Relaxed point defects in Cu6SnSi2S9 (Cc)

Each is one defect in a periodic cell, named by the atoms that it adds and removes. Nearby atoms may have rearranged, and its site needn't be the most stable one. Unless it was free, the lattice is the bulk crystal's, which may come from another functional.

One S vacancy (Cu36S53Si12Sn6, charge -2), loosely relaxed in r2SCAN:
107
Lattice="-9.6363 5.6049 0.0381 -9.6363 -5.6049 0.0381 0.2143 0 18.261" pbc="T T T"
Sn -4.28 1.016 0.624
Sn -17.127 1.028 0.696
Sn -10.722 1.033 0.685
Cu -10.642 -2.676 0.817
Cu -13.811 -0.895 0.811
Cu -7.39 -0.847 0.794
Cu -13.86 2.922 0.831
Cu -7.455 2.92 0.802
Cu -10.586 4.699 0.792
S -10.679 -2.622 3.1
S -13.766 -0.915 3.105
S -7.351 -0.903 3.088
S -4.213 0.885 3.14
S -13.887 2.986 3.118
S -7.47 2.971 3.081
S -10.556 4.679 3.086
S -17.062 0.881 3.208
S -10.643 0.888 3.196
Si -5.329 -0.919 3.741
Si -11.75 -0.918 3.784
Cu -1.943 0.985 3.81
Cu -5.269 2.84 3.825
Si -8.538 4.674 3.754
Cu -8.483 -2.76 3.857
Cu -14.784 0.993 3.874
Cu -8.379 0.998 3.862
Cu -11.695 2.845 3.892
S -11.682 -0.866 5.992
S -5.264 -0.855 5.967
S -8.441 4.737 5.978
S -8.47 -2.906 6.122
S -14.762 0.915 6.146
S -8.356 0.903 6.144
S -1.903 0.867 6.084
S -5.27 2.704 6.081
S -11.674 2.684 6.15
Si -9.515 -4.64 6.718
Cu -12.669 -2.815 6.718
Si -6.318 1.001 6.717
Cu -6.224 -2.81 6.809
Si -12.745 0.98 6.822
Cu -9.443 2.803 6.839
Cu -15.824 -0.966 6.944
Cu -9.484 -0.973 6.884
Cu -3.043 -0.981 6.853
S -9.307 -4.674 8.901
S -12.616 -2.942 8.932
S -12.648 0.879 8.948
S -6.179 1.007 8.909
S -6.207 -2.949 9.057
S -3.268 -1.06 9.098
S -9.681 -1.04 9.141
S -9.395 2.682 9.098
S -15.869 -1.012 9.189
Sn -7.386 -1.011 9.734
Sn -10.62 4.608 9.747
Cu -10.579 -3.003 9.837
Cu -4.022 0.946 9.835
Cu -10.533 0.915 9.866
Cu -7.284 2.788 9.927
Cu -16.819 0.839 10.016
Cu -13.751 2.627 9.997
Sn -13.649 -1.189 10.405
S -10.597 -3.023 12.144
S -4.041 0.884 12.144
S -10.493 0.927 12.199
S -7.406 2.688 12.23
S -7.346 -0.837 12.273
S -16.942 1.036 12.275
S -13.86 2.607 12.265
S -10.56 4.704 12.285
Si -14.805 0.66 12.797
Si -2.033 0.899 12.819
Si -8.47 0.959 12.832
Cu -5.09 -1.016 12.95
Cu -11.691 2.775 12.949
Cu -8.454 -2.752 12.972
Cu -8.282 4.73 12.956
Cu -11.017 -1.07 13.062
Cu -5.4 2.327 13.159
S -8.374 0.887 15.093
S -1.958 0.862 15.064
S -5.051 -0.881 15.248
S -14.864 0.941 15.25
S -11.597 2.905 15.242
S -5.101 3.011 15.234
S -8.391 -2.672 15.254
S -11.467 -0.872 15.261
S -8.241 4.704 15.263
Si -3.016 -0.983 15.797
Si -9.431 -0.944 15.841
Si -15.833 -0.873 15.881
Cu -6.114 1.057 15.91
Cu -9.368 2.837 15.922
Cu -9.372 -4.634 15.966
Cu -12.52 -2.77 15.95
Cu -6.192 -2.73 15.976
Cu -12.657 0.985 15.97
S -2.858 -0.968 18.007
S -15.726 -0.969 18.108
S -9.293 -0.941 18.052
S -9.551 -4.583 18.233
S -12.52 -2.663 18.204
S -6.116 -2.632 18.23
S -12.771 1.021 18.24
S -6.333 1.042 18.189
S -9.318 2.93 18.175

One S vacancy (Cu36S53Si12Sn6, charge -1, atomic moments summing to 0.7 μB), relaxed in r2SCAN:
107
Lattice="-9.6363 5.6049 0.0381 -9.6363 -5.6049 0.0381 0.2143 0 18.261" pbc="T T T"
Sn -4.279 1.021 0.629
Sn -17.127 1.024 0.696
Sn -10.718 1.031 0.672
Cu -10.637 -2.681 0.825
Cu -13.809 -0.897 0.813
Cu -7.375 -0.858 0.79
Cu -13.862 2.918 0.834
Cu -7.441 2.928 0.802
Cu -10.588 4.699 0.808
S -10.679 -2.621 3.108
S -13.768 -0.915 3.107
S -7.348 -0.913 3.081
S -4.216 0.885 3.14
S -13.883 2.982 3.117
S -7.469 2.975 3.086
S -10.561 4.686 3.1
S -17.061 0.882 3.208
S -10.644 0.888 3.184
Si -5.327 -0.923 3.734
Si -11.754 -0.92 3.782
Cu -8.375 0.989 3.846
Cu -1.944 0.992 3.823
Cu -5.269 2.842 3.831
Si -8.54 4.677 3.755
Cu -8.481 -2.761 3.86
Cu -14.783 0.992 3.874
Cu -11.693 2.844 3.894
S -11.69 -0.865 6.002
S -5.264 -0.853 5.964
S -8.455 4.745 5.983
S -8.471 -2.903 6.125
S -14.766 0.917 6.149
S -8.356 0.905 6.129
S -1.931 0.909 6.108
S -5.271 2.707 6.091
S -11.679 2.688 6.156
Si -9.528 -4.629 6.713
Si -6.321 0.997 6.706
Cu -12.693 -2.809 6.817
Cu -6.225 -2.807 6.804
Cu -3.041 -0.975 6.842
Si -12.749 0.979 6.811
Cu -9.442 2.799 6.828
Cu -15.828 -0.96 6.926
Cu -9.484 -0.966 6.874
S -9.342 -4.655 8.904
S -6.172 1.001 8.901
S -12.639 0.904 8.959
S -6.205 -2.942 9.052
S -12.669 -2.836 9.051
S -9.674 -1.035 9.13
S -3.259 -1.034 9.09
S -9.392 2.674 9.085
S -15.918 -1.011 9.174
Sn -7.383 -1.007 9.728
Sn -10.612 4.593 9.744
Cu -10.586 -2.985 9.836
Cu -4.006 0.958 9.826
Cu -10.518 0.91 9.873
Cu -7.288 2.766 9.927
Cu -16.841 0.851 9.986
Cu -13.748 2.652 9.979
Sn -13.762 -1.035 10.395
S -10.583 -3.033 12.146
S -4.024 0.871 12.137
S -10.489 0.914 12.199
S -16.946 0.998 12.249
S -7.406 2.66 12.222
S -7.34 -0.853 12.276
S -13.831 2.628 12.251
S -10.554 4.694 12.291
Si -14.848 0.79 12.766
Si -8.47 0.941 12.85
Si -2.023 0.889 12.833
Cu -8.453 -2.769 12.973
Cu -5.09 -0.993 12.965
Cu -11.66 2.757 12.979
Cu -8.286 4.692 12.955
Cu -10.982 -1.085 13.078
Cu -5.418 2.265 13.165
S -14.835 0.897 15.146
S -8.367 0.88 15.103
S -1.953 0.857 15.071
S -5.092 2.99 15.216
S -8.382 -2.683 15.253
S -11.454 -0.88 15.269
S -5.047 -0.904 15.252
S -11.594 2.902 15.259
S -8.242 4.701 15.256
Si -3.011 -0.984 15.812
Cu -6.164 -2.782 15.947
Si -9.42 -0.953 15.853
Si -15.836 -0.908 15.858
Cu -6.107 1.04 15.908
Cu -9.364 2.833 15.93
Cu -9.366 -4.638 15.978
Cu -12.513 -2.776 15.955
Cu -12.654 0.977 15.969
S -2.86 -0.969 18.018
S -15.715 -0.963 18.076
S -9.284 -0.952 18.058
S -9.551 -4.589 18.242
S -12.514 -2.664 18.207
S -6.108 -2.649 18.2
S -12.77 1.017 18.239
S -6.331 1.041 18.188
S -9.313 2.936 18.185

One Cu vacancy (Cu35S54Si12Sn6, charge -1), loosely relaxed in r2SCAN:
107
Lattice="-9.6363 5.6049 0.0381 -9.6363 -5.6049 0.0381 0.2143 0 18.261" pbc="T T T"
Sn -10.705 0.993 0.642
Sn -4.263 1.02 0.619
Sn -17.126 1.003 0.673
Cu -10.637 -2.681 0.815
Cu -13.795 -0.921 0.809
Cu -7.372 -0.918 0.789
Cu -13.841 2.904 0.837
Cu -7.428 2.909 0.811
Cu -10.59 4.686 0.8
S -10.68 -2.633 3.104
S -13.775 -0.923 3.106
S -7.348 -0.922 3.085
S -4.216 0.877 3.148
S -13.889 2.973 3.121
S -7.468 2.972 3.096
S -10.564 4.683 3.096
S -17.066 0.875 3.198
S -10.644 0.875 3.173
Si -5.327 -0.927 3.731
Si -8.544 4.678 3.743
Si -11.754 -0.928 3.757
Cu -8.375 0.983 3.841
Cu -1.949 0.984 3.816
Cu -5.269 2.836 3.843
Cu -8.481 -2.77 3.854
Cu -14.796 0.983 3.867
Cu -11.692 2.836 3.87
S -11.691 -0.854 5.996
S -5.266 -0.854 5.97
S -8.482 4.749 5.98
S -8.474 -2.897 6.124
S -8.354 0.909 6.128
S -1.932 0.915 6.103
S -11.684 2.707 6.14
S -5.262 2.71 6.111
S -14.775 0.917 6.155
Si -9.536 -4.614 6.724
Si -12.744 0.992 6.747
Si -6.322 0.993 6.711
Cu -12.663 -2.799 6.832
Cu -6.238 -2.802 6.806
Cu -3.058 -0.957 6.837
Cu -9.447 2.8 6.818
Cu -15.907 -0.952 6.875
Cu -9.483 -0.959 6.87
S -9.402 -4.617 8.922
S -12.599 0.977 8.946
S -6.185 0.985 8.91
S -12.647 -2.895 9.084
S -6.21 -2.91 9.059
S -16.093 -1.006 9.132
S -9.675 -1.015 9.125
S -3.238 -1.01 9.094
S -9.427 2.672 9.069
Sn -7.404 -0.997 9.804
Sn -10.593 4.595 9.811
Sn -13.832 -0.99 9.852
Cu -4.055 0.925 9.905
Cu -10.566 -2.911 9.992
Cu -16.91 0.919 9.958
Cu -10.468 0.912 9.999
Cu -13.76 2.698 9.983
Cu -7.346 2.707 9.96
S -4.024 0.919 12.198
S -7.335 2.634 12.24
S -10.594 -2.978 12.254
S -13.745 -0.858 12.322
S -7.327 -0.874 12.307
S -16.922 0.943 12.252
S -10.463 0.855 12.273
S -13.81 2.625 12.263
S -10.548 4.671 12.313
Si -1.982 0.929 12.815
Si -14.889 0.9 12.858
Si -8.471 0.949 12.863
Cu -8.423 -2.821 12.992
Cu -5.063 -0.976 12.959
Cu -11.583 2.709 12.986
Cu -5.125 2.796 12.966
Cu -8.28 4.618 12.968
S -14.802 0.847 15.115
S -1.941 0.84 15.072
S -8.354 0.855 15.114
S -11.426 -0.908 15.184
S -5.137 2.892 15.246
S -8.361 -2.706 15.267
S -5.03 -0.922 15.252
S -11.584 2.881 15.261
S -8.244 4.681 15.263
Si -9.452 -0.982 15.821
Si -2.99 -0.993 15.803
Cu -12.509 -2.755 15.917
Cu -6.137 -2.801 15.934
Si -15.84 -0.992 15.852
Cu -9.357 2.801 15.94
Cu -9.373 -4.649 15.976
Cu -12.556 0.906 15.968
Cu -6.157 0.956 15.966
S -9.265 -0.973 18.05
S -2.855 -0.979 18.021
S -15.703 -0.983 18.069
S -9.554 -4.599 18.245
S -12.503 -2.672 18.181
S -6.081 -2.684 18.19
S -12.763 1 18.237
S -6.329 1.005 18.235
S -9.303 2.92 18.199

One Si vacancy (Cu36S54Si11Sn6, charge -4), loosely relaxed in r2SCAN:
107
Lattice="-9.6363 5.6049 0.0381 -9.6363 -5.6049 0.0381 0.2143 0 18.261" pbc="T T T"
Sn -10.696 0.999 0.715
Sn -4.374 0.99 0.701
Cu -7.452 2.904 0.744
Cu -13.755 -0.939 0.831
Cu -7.378 -0.925 0.785
Sn -17.1 0.935 0.829
Cu -10.572 4.72 0.825
Cu -10.662 -2.739 0.881
Cu -13.875 2.922 0.864
S -7.418 2.985 3.002
S -10.643 -2.622 3.144
S -13.77 -0.908 3.124
S -7.319 -0.889 3.067
S -13.89 2.985 3.148
S -10.512 4.682 3.098
S -10.63 0.894 3.218
S -4.119 0.877 3.209
S -17.115 0.948 3.315
Si -11.745 -0.943 3.791
Si -5.312 -0.898 3.772
Cu -5.262 2.799 3.836
Cu -14.849 0.988 3.898
Cu -8.315 1.032 3.857
Cu -1.907 0.975 3.944
Cu -11.673 2.867 3.895
Si -8.502 4.628 3.888
Cu -8.429 -2.673 4.068
S -8.476 4.717 5.944
S -11.689 -0.873 5.999
S -5.278 -0.848 5.981
S -8.363 0.912 6.137
S -1.943 0.9 6.121
S -5.295 2.742 6.113
S -8.455 -2.975 6.223
S -14.78 0.942 6.183
S -11.704 2.747 6.165
Si -12.738 1.001 6.695
Si -6.33 1.005 6.666
Cu -12.688 -2.93 6.754
Cu -6.33 -2.764 6.797
Cu -9.387 -1.066 6.809
Cu -15.987 -0.932 6.816
Cu -3.058 -0.848 6.841
Cu -9.437 2.83 6.77
S -9.364 -4.549 8.899
S -12.599 0.943 8.914
S -6.163 0.975 8.887
S -12.589 -2.931 9.004
S -6.147 -2.962 9.076
S -16.1 -0.985 9.109
S -9.689 -0.996 9.105
S -3.182 -1.047 9.115
S -9.454 2.705 9.051
Sn -7.396 -1.051 9.646
Sn -13.824 -1.057 9.746
Sn -10.49 4.781 9.677
Cu -4.009 0.911 9.845
Cu -16.994 0.921 9.947
Cu -10.49 0.934 9.914
Cu -7.349 2.708 9.869
Cu -10.512 -2.948 9.958
Cu -13.703 2.674 9.976
S -7.326 -0.869 12.237
S -10.466 0.93 12.218
S -4.021 0.92 12.171
S -7.373 2.64 12.186
S -10.599 -2.951 12.265
S -13.759 -0.858 12.338
S -16.87 0.925 12.259
S -13.788 2.635 12.267
S -10.546 4.734 12.308
Si -8.434 0.923 12.819
Si -1.998 0.915 12.836
Cu -5.069 -0.965 12.945
Si -14.857 0.929 12.908
Cu -5.166 2.762 12.921
Cu -8.372 -2.823 12.96
Cu -11.505 -0.954 12.996
Cu -11.585 2.784 12.989
Cu -8.283 4.635 12.963
S -8.386 0.847 15.072
S -1.963 0.846 15.093
S -8.378 -2.704 15.241
S -5.036 -0.94 15.237
S -14.806 0.85 15.157
S -5.152 2.883 15.196
S -11.467 -0.914 15.285
S -11.594 2.887 15.263
S -8.238 4.672 15.258
Si -3.005 -0.995 15.84
Si -15.837 -1.008 15.872
Si -9.432 -0.988 15.854
Cu -6.169 0.945 15.899
Cu -9.361 2.79 15.932
Cu -9.363 -4.656 15.981
Cu -12.579 -2.806 15.97
Cu -6.16 -2.806 15.957
Cu -12.593 0.959 16.023
S -15.666 -1.017 18.034
S -9.31 -1.013 18.05
S -2.869 -0.972 18.018
S -6.408 0.986 18.134
S -9.507 -4.592 18.236
S -12.527 -2.738 18.221
S -6.116 -2.728 18.206
S -9.347 2.928 18.178
S -12.759 1.013 18.282

One Si vacancy (Cu36S54Si11Sn6, charge -3, atomic moments summing to 0.8 μB), loosely relaxed in r2SCAN:
107
Lattice="-9.6363 5.6049 0.0381 -9.6363 -5.6049 0.0381 0.2143 0 18.261" pbc="T T T"
Sn -10.694 1.003 0.709
Sn -4.324 0.985 0.668
Cu -7.441 2.898 0.748
Cu -13.762 -0.936 0.833
Cu -7.377 -0.931 0.788
Sn -17.114 0.957 0.803
Cu -10.56 4.701 0.825
Cu -10.651 -2.729 0.867
Cu -13.87 2.91 0.855
S -7.419 2.961 3.008
S -10.654 -2.632 3.133
S -13.766 -0.919 3.124
S -7.33 -0.918 3.072
S -13.883 2.967 3.137
S -10.521 4.678 3.096
S -10.626 0.885 3.208
S -4.164 0.867 3.156
S -17.095 0.906 3.268
Si -5.316 -0.926 3.743
Si -11.742 -0.942 3.783
Cu -5.263 2.804 3.84
Cu -14.841 0.977 3.892
Cu -8.314 1.015 3.856
Cu -1.957 0.967 3.926
Cu -11.667 2.859 3.889
Si -8.505 4.612 3.866
Cu -8.454 -2.703 4.039
S -8.475 4.718 5.928
S -11.691 -0.86 6.002
S -5.258 -0.855 5.97
S -8.354 0.906 6.14
S -1.945 0.929 6.111
S -5.275 2.728 6.115
S -8.45 -2.945 6.197
S -14.785 0.928 6.177
S -11.696 2.731 6.159
Si -12.746 1 6.709
Si -6.328 1.003 6.689
Cu -12.683 -2.905 6.77
Cu -6.31 -2.752 6.796
Cu -9.392 -1.059 6.809
Cu -15.992 -0.953 6.809
Cu -3.059 -0.849 6.8
Cu -9.432 2.831 6.767
S -9.378 -4.545 8.94
S -12.599 0.956 8.924
S -6.16 0.98 8.902
S -12.601 -2.908 9.042
S -6.163 -2.941 9.073
S -16.109 -0.984 9.106
S -9.691 -0.992 9.113
S -3.176 -1.025 9.096
S -9.455 2.707 9.051
Sn -7.406 -1.033 9.682
Sn -10.488 4.774 9.695
Sn -13.84 -1.034 9.751
Cu -16.991 0.929 9.946
Cu -10.485 0.937 9.926
Cu -4.012 0.916 9.864
Cu -7.355 2.713 9.881
Cu -10.519 -2.935 9.981
Cu -13.706 2.694 9.964
S -7.327 -0.87 12.246
S -10.464 0.929 12.228
S -4.026 0.92 12.184
S -7.368 2.642 12.196
S -10.596 -2.948 12.28
S -13.759 -0.862 12.32
S -16.871 0.925 12.258
S -13.785 2.636 12.258
S -10.549 4.734 12.302
Si -8.433 0.928 12.83
Si -2.001 0.919 12.837
Si -14.858 0.931 12.9
Cu -5.164 2.767 12.94
Cu -8.37 -2.824 12.966
Cu -11.509 -0.952 13.001
Cu -5.068 -0.97 12.951
Cu -11.585 2.785 12.991
Cu -8.286 4.637 12.963
S -8.385 0.847 15.083
S -1.963 0.844 15.095
S -8.376 -2.707 15.245
S -5.039 -0.936 15.243
S -14.8 0.849 15.151
S -5.157 2.889 15.217
S -11.469 -0.912 15.292
S -11.595 2.891 15.267
S -8.242 4.677 15.26
Si -3.007 -0.992 15.836
Cu -6.157 -2.807 15.948
Si -15.844 -0.997 15.877
Si -9.432 -0.99 15.852
Cu -6.171 0.947 15.92
Cu -9.361 2.795 15.929
Cu -9.367 -4.656 15.98
Cu -12.577 -2.804 15.966
Cu -12.592 0.963 16.023
S -2.863 -0.981 18.029
S -15.683 -0.999 18.056
S -9.3 -0.997 18.053
S -9.519 -4.6 18.237
S -12.521 -2.724 18.22
S -6.109 -2.726 18.199
S -6.364 0.98 18.169
S -9.331 2.916 18.177
S -12.754 1.004 18.281

One Sn vacancy (Cu36S54Si12Sn5, charge -4, atomic moments summing to 1.6 μB), loosely relaxed in r2SCAN:
107
Lattice="-9.6363 5.6049 0.0381 -9.6363 -5.6049 0.0381 0.2143 0 18.261" pbc="T T T"
S -6.48 -3.065 0.042
S -9.549 -4.558 0.066
Sn -10.723 1.032 0.593
Sn -4.293 1.042 0.596
Cu -7.181 -1.103 0.653
Cu -13.917 -0.871 0.656
Cu -10.613 -2.789 0.757
Cu -14.072 2.984 0.799
Cu -7.384 2.996 0.759
Cu -10.545 4.843 0.776
S -13.76 -0.879 3.024
S -7.334 -0.923 3.049
S -17.074 0.858 3.04
S -10.667 -2.624 3.089
S -10.632 0.881 3.136
S -4.201 0.887 3.119
S -13.885 2.975 3.114
S -7.473 2.99 3.077
S -10.533 4.69 3.114
Si -11.756 -0.92 3.683
Si -5.326 -0.925 3.681
Cu -5.263 2.884 3.731
Si -8.457 4.794 3.666
Cu -8.42 -2.842 3.775
Cu -14.908 0.968 3.797
Cu -8.339 0.994 3.792
Cu -1.926 0.989 3.807
Cu -11.676 2.854 3.839
S -11.681 -0.826 5.948
S -5.254 -0.818 5.92
S -5.23 2.771 6.001
S -8.486 4.757 5.979
S -8.481 -2.889 6.071
S -14.761 0.921 6.1
S -8.33 0.942 6.087
S -1.919 0.937 6.111
S -11.68 2.711 6.127
Si -6.282 1.059 6.635
Si -9.502 -4.615 6.69
Cu -6.243 -2.79 6.723
Si -12.745 0.99 6.707
Cu -12.663 -2.765 6.807
Cu -9.455 -0.942 6.814
Cu -3.055 -0.943 6.815
Cu -9.439 2.806 6.817
Cu -15.909 -0.931 6.854
S -6.109 1.043 8.762
S -9.378 -4.625 8.91
S -12.588 0.976 8.923
S -6.209 -2.937 8.968
S -12.616 -2.914 9.068
S -16.085 -1.023 9.127
S -9.645 -1.041 9.057
S -3.236 -1.037 9.086
S -9.421 2.657 9.077
Sn -13.807 -0.996 9.805
Sn -10.591 4.6 9.78
Sn -7.331 -0.959 9.88
Cu -10.436 0.855 9.946
Cu -4.038 0.91 9.881
Cu -7.32 2.656 9.932
Cu -10.521 -2.91 9.955
Cu -16.879 0.928 9.951
Cu -13.807 2.677 9.967
S -10.587 -2.996 12.246
S -4.033 0.889 12.196
S -7.364 2.576 12.231
S -13.752 -0.892 12.327
S -16.874 0.901 12.251
S -10.426 0.903 12.255
S -13.8 2.62 12.262
S -10.524 4.709 12.313
S -7.347 -0.938 12.625
Si -2.018 0.902 12.872
Cu -11.482 -0.989 13.01
Si -14.864 0.913 12.96
Si -8.411 0.878 12.987
Cu -11.586 2.753 13.007
Cu -5.164 2.753 12.98
Cu -8.239 4.587 12.99
Cu -8.425 -2.925 13.072
Cu -5.046 -0.98 13.054
S -1.927 0.849 15.108
S -14.809 0.846 15.153
S -8.419 0.896 15.215
S -5.16 2.882 15.238
S -8.389 -2.741 15.33
S -11.457 -0.917 15.3
S -5.025 -0.944 15.334
S -11.58 2.903 15.28
S -8.232 4.683 15.253
Si -9.421 -1.015 15.906
Si -2.992 -0.987 15.874
Cu -12.588 -2.804 15.98
Si -15.858 -1.02 16.029
Cu -12.599 0.959 16.022
Cu -6.155 0.961 16.02
Cu -9.37 2.861 16.021
Cu -9.377 -4.692 16.139
Cu -6.179 -2.783 16.131
S -9.255 -0.988 18.087
S -2.842 -0.981 18.076
S -15.817 -0.813 18.085
S -12.507 -2.636 18.238
S -6.369 0.993 18.279
S -12.806 1.089 18.276
S -9.311 2.986 18.267

One Sn vacancy (Cu36S54Si12Sn5, charge -2), loosely relaxed in r2SCAN:
107
Lattice="-9.6363 5.6049 0.0381 -9.6363 -5.6049 0.0381 0.2143 0 18.261" pbc="T T T"
S -6.517 -3.104 0.039
S -9.493 -4.51 0.052
Cu -7.226 -1.13 0.586
Sn -4.28 1.025 0.644
Sn -10.739 1.055 0.628
Cu -13.9 -0.89 0.697
Cu -10.497 4.855 0.682
Cu -10.604 -2.778 0.752
Cu -14.098 2.967 0.812
Cu -7.387 2.959 0.763
S -7.346 -0.934 3.041
S -17.076 0.855 3.044
S -10.669 -2.622 3.094
S -13.774 -0.901 3.072
S -13.902 2.975 3.113
S -7.474 2.975 3.09
S -10.53 4.691 3.066
S -10.639 0.879 3.153
S -4.204 0.884 3.158
Si -11.761 -0.929 3.711
Si -5.347 -0.927 3.699
Si -8.463 4.786 3.661
Cu -8.428 -2.854 3.791
Cu -14.913 0.967 3.808
Cu -8.337 0.982 3.813
Cu -1.913 0.978 3.802
Cu -11.678 2.864 3.829
Cu -5.282 2.865 3.802
S -11.699 -0.844 5.976
S -5.274 -0.849 5.956
S -8.496 4.744 5.971
S -8.493 -2.887 6.092
S -14.778 0.923 6.12
S -8.353 0.924 6.121
S -1.92 0.925 6.102
S -11.696 2.714 6.119
S -5.26 2.72 6.094
Si -9.508 -4.629 6.687
Si -12.755 0.993 6.706
Si -6.317 0.999 6.68
Cu -12.664 -2.799 6.822
Cu -6.268 -2.816 6.772
Cu -15.926 -0.935 6.843
Cu -9.489 -0.948 6.836
Cu -3.059 -0.943 6.814
Cu -9.466 2.805 6.807
S -9.38 -4.623 8.912
S -12.604 0.986 8.926
S -6.168 0.989 8.894
S -6.202 -2.913 9.035
S -12.624 -2.913 9.08
S -16.076 -1.011 9.119
S -9.655 -1.011 9.109
S -3.232 -1.016 9.084
S -9.424 2.683 9.066
Sn -13.808 -0.99 9.82
Sn -7.378 -0.992 9.78
Sn -10.591 4.615 9.799
Cu -10.479 0.912 9.936
Cu -4.037 0.916 9.912
Cu -7.335 2.7 9.941
Cu -10.534 -2.915 9.959
Cu -16.886 0.918 9.953
Cu -13.764 2.698 9.987
S -10.573 -2.981 12.248
S -16.862 0.916 12.249
S -10.444 0.909 12.237
S -4.018 0.899 12.214
S -7.35 2.618 12.223
S -13.736 -0.891 12.338
S -7.306 -0.888 12.307
S -13.788 2.617 12.274
S -10.512 4.717 12.323
Si -8.422 0.921 12.895
Si -1.998 0.914 12.874
Cu -8.362 -2.84 12.989
Cu -11.473 -0.99 13.03
Cu -5.043 -0.988 13.035
Si -14.855 0.91 12.965
Cu -11.58 2.766 13.007
Cu -5.15 2.761 12.984
Cu -8.235 4.617 13
S -8.357 0.86 15.127
S -1.914 0.852 15.114
S -8.367 -2.705 15.246
S -14.8 0.841 15.162
S -5.144 2.884 15.239
S -5.027 -0.96 15.316
S -11.453 -0.912 15.316
S -11.554 2.899 15.279
S -8.214 4.699 15.265
Si -9.408 -0.993 15.868
Si -2.982 -0.995 15.853
Cu -12.591 -2.801 15.995
Si -15.842 -1.022 16.038
Cu -12.601 0.969 16.017
Cu -6.111 0.962 16.019
Cu -9.319 2.837 15.971
Cu -9.378 -4.653 16.129
Cu -6.222 -2.77 16.145
S -9.261 -0.958 18.071
S -2.825 -0.98 18.064
S -15.799 -0.855 18.109
S -9.291 2.957 18.227
S -12.491 -2.652 18.253
S -6.347 0.966 18.276
S -12.828 1.077 18.272

One Sn vacancy (Cu36S54Si12Sn5, charge -3, atomic moments summing to 0.8 μB), loosely relaxed in r2SCAN:
107
Lattice="-9.6363 5.6049 0.0381 -9.6363 -5.6049 0.0381 0.2143 0 18.261" pbc="T T T"
S -6.488 -3.076 0.039
S -9.537 -4.551 0.059
Cu -7.177 -1.111 0.649
Sn -10.721 1.022 0.588
Sn -4.29 1.036 0.599
Cu -13.921 -0.876 0.688
Cu -10.528 4.832 0.734
Cu -10.607 -2.789 0.753
Cu -14.083 2.973 0.802
Cu -7.38 2.982 0.777
S -17.074 0.861 3.046
S -10.663 -2.625 3.088
S -13.77 -0.898 3.066
S -7.339 -0.926 3.054
S -10.633 0.877 3.138
S -4.202 0.881 3.13
S -13.889 2.973 3.119
S -7.472 2.98 3.096
S -10.534 4.688 3.084
Si -11.753 -0.925 3.685
Si -5.331 -0.927 3.678
Si -8.464 4.793 3.652
Cu -8.424 -2.842 3.786
Cu -14.909 0.968 3.807
Cu -8.345 0.986 3.811
Cu -1.918 0.984 3.794
Cu -11.674 2.857 3.828
Cu -5.273 2.864 3.785
S -5.265 -0.835 5.946
S -11.692 -0.833 5.965
S -8.488 4.756 5.971
S -8.484 -2.885 6.09
S -14.774 0.928 6.12
S -8.346 0.928 6.12
S -1.916 0.929 6.1
S -11.686 2.714 6.12
S -5.252 2.726 6.08
Si -9.504 -4.623 6.686
Si -12.748 0.994 6.702
Si -6.307 1.006 6.67
Cu -12.653 -2.784 6.807
Cu -6.252 -2.799 6.765
Cu -15.92 -0.933 6.843
Cu -9.484 -0.946 6.833
Cu -3.055 -0.942 6.808
Cu -9.453 2.815 6.807
S -9.373 -4.623 8.912
S -12.602 0.987 8.925
S -6.162 0.989 8.882
S -6.205 -2.906 9.029
S -12.621 -2.912 9.067
S -16.074 -1.015 9.118
S -9.652 -1.013 9.105
S -3.232 -1.016 9.079
S -9.424 2.681 9.066
Sn -13.806 -0.994 9.827
Sn -7.374 -0.985 9.79
Sn -10.592 4.615 9.802
Cu -10.478 0.907 9.939
Cu -4.036 0.92 9.908
Cu -7.333 2.692 9.94
Cu -10.533 -2.918 9.958
Cu -16.875 0.919 9.954
Cu -13.768 2.697 9.985
S -10.583 -2.992 12.246
S -16.866 0.91 12.248
S -10.453 0.904 12.239
S -4.03 0.896 12.209
S -7.357 2.606 12.223
S -13.749 -0.894 12.345
S -7.315 -0.898 12.321
S -13.794 2.614 12.273
S -10.523 4.712 12.326
Si -8.432 0.914 12.906
Si -2.013 0.909 12.889
Cu -8.374 -2.85 12.995
Cu -11.486 -0.999 13.024
Cu -5.057 -0.991 13.038
Si -14.861 0.91 12.977
Cu -11.587 2.762 13.017
Cu -5.157 2.757 12.993
Cu -8.244 4.608 12.997
S -1.914 0.85 15.116
S -8.377 0.861 15.129
S -8.36 -2.716 15.248
S -14.805 0.846 15.163
S -5.153 2.884 15.247
S -11.455 -0.918 15.306
S -5.032 -0.95 15.312
S -11.566 2.896 15.287
S -8.225 4.69 15.259
Si -9.412 -1.016 15.879
Si -2.993 -0.994 15.865
Cu -12.585 -2.806 15.998
Si -15.854 -1.023 16.044
Cu -12.597 0.96 16.034
Cu -6.136 0.96 16.021
Cu -9.33 2.836 16
Cu -9.343 -4.654 16.134
Cu -6.184 -2.78 16.133
S -9.241 -0.992 18.057
S -2.849 -0.991 18.064
S -15.817 -0.821 18.1
S -9.295 2.962 18.249
S -12.506 -2.633 18.256
S -6.365 0.984 18.277
S -12.813 1.079 18.288
